Relaxed structures from a DFT study of a free-standing (-111) film of 5 cation layers cut from monoclinic (P21/c) HfO2; 1×2 cell, bare

They can include metastable forms, forms that only their symmetry keeps from distorting, and reference structures, such as a clean host or a free molecule. Many lattices were held, and may come from another functional. Learned potentials proposed many of the starting structures, and made any amorphous part.

A film (40 Hf and 80 O atoms), relaxed in r2SCAN+rVV10:
120
Lattice="6.6928 0 0 6.4424 13.0171 0 0 0 29" pbc="T T F"
O 8.473 4.319 6.979
O 11.694 10.827 6.979
O 5.517 3.468 7.418
O 8.738 9.977 7.418
O 0.29 0.125 7.534
O 3.511 6.633 7.534
O 3.374 2.297 7.882
Hf 3.535 4.409 7.869
O 6.595 8.806 7.882
Hf 6.756 10.917 7.869
Hf 5.361 1.524 8.137
Hf 8.582 8.032 8.137
O 7.218 6.446 8.16
O 10.439 12.954 8.16
Hf 2.07 0.815 8.426
Hf 7.121 4.392 8.41
Hf 5.291 7.323 8.426
Hf 10.342 10.9 8.41
O 7.31 2.256 8.917
O 10.531 8.765 8.917
O 5.127 5.342 9.128
O 8.348 11.85 9.128
O 2.353 4.493 9.473
O 5.574 11.001 9.473
O 5.114 1.826 10.096
O 8.335 8.334 10.096
O 2.352 1.097 10.475
O 5.573 7.605 10.475
O 6.862 4.181 10.707
O 10.083 10.689 10.707
Hf 7.067 2.017 11.018
Hf 10.288 8.526 11.018
O 3.407 6.483 11.143
O 6.628 12.992 11.143
Hf 5.351 5.554 11.25
Hf 8.572 12.063 11.25
Hf 8.804 4.925 11.452
Hf 12.025 11.434 11.452
O 4.055 4.02 11.596
O 7.276 10.528 11.596
Hf 3.844 2 11.722
Hf 7.065 8.509 11.722
O 7.305 6.337 12.012
O 10.526 12.846 12.012
O 1.884 2.897 12.231
O 5.105 9.405 12.231
O 5.77 2.119 12.589
O 8.992 8.628 12.589
O 5.138 6.009 13.259
O 8.359 12.517 13.259
O 9.04 5.194 13.635
O 12.261 11.703 13.635
O 3.612 1.781 13.851
O 6.833 8.29 13.851
Hf 7.061 6.102 14.159
Hf 10.282 12.611 14.159
O 6.873 4.074 14.276
O 10.094 10.582 14.276
Hf 2.116 3.194 14.413
Hf 5.337 9.702 14.413
Hf 5.58 2.519 14.587
Hf 8.801 9.028 14.587
O 0.822 1.639 14.724
O 4.043 8.148 14.724
Hf 3.855 6.119 14.841
Hf 7.076 12.627 14.841
O 4.083 3.932 15.149
O 7.304 10.44 15.149
O 5.348 0.518 15.365
O 8.569 7.027 15.365
O 5.778 6.213 15.741
O 8.999 12.721 15.741
O 1.924 3.593 16.411
O 5.145 10.102 16.411
O 5.81 2.815 16.769
O 9.031 9.324 16.769
O 3.61 5.883 16.988
O 6.832 12.392 16.988
Hf 3.851 3.712 17.278
Hf 7.072 10.22 17.278
O 3.64 1.692 17.404
O 6.861 8.201 17.404
Hf 5.583 0.787 17.548
Hf 8.804 7.296 17.548
Hf 2.343 0.158 17.75
Hf 5.564 6.666 17.75
O 7.509 5.738 17.856
O 10.73 12.246 17.856
Hf 7.32 3.695 17.982
Hf 10.541 10.204 17.982
O 0.832 1.531 18.294
O 4.053 8.04 18.294
O 5.342 4.616 18.525
O 8.563 11.124 18.525
O 2.58 3.886 18.904
O 5.802 10.395 18.904
O 5.341 1.22 19.526
O 8.562 7.729 19.526
O 2.566 0.37 19.872
O 5.787 6.879 19.872
O 7.077 3.456 20.083
O 10.298 9.965 20.083
Hf 7.266 1.321 20.59
Hf 5.623 4.897 20.574
Hf 10.487 7.829 20.59
Hf 8.844 11.406 20.574
O 3.697 5.775 20.84
O 6.918 12.284 20.841
Hf 2.333 4.189 20.863
Hf 5.554 10.697 20.863
Hf 4.159 1.304 21.131
O 4.32 3.415 21.118
Hf 7.38 7.812 21.131
O 7.541 9.924 21.118
O 7.403 5.588 21.466
O 10.624 12.096 21.466
O 2.177 2.244 21.582
O 5.398 8.753 21.582
O 5.914 1.394 22.021
O 9.135 7.902 22.021
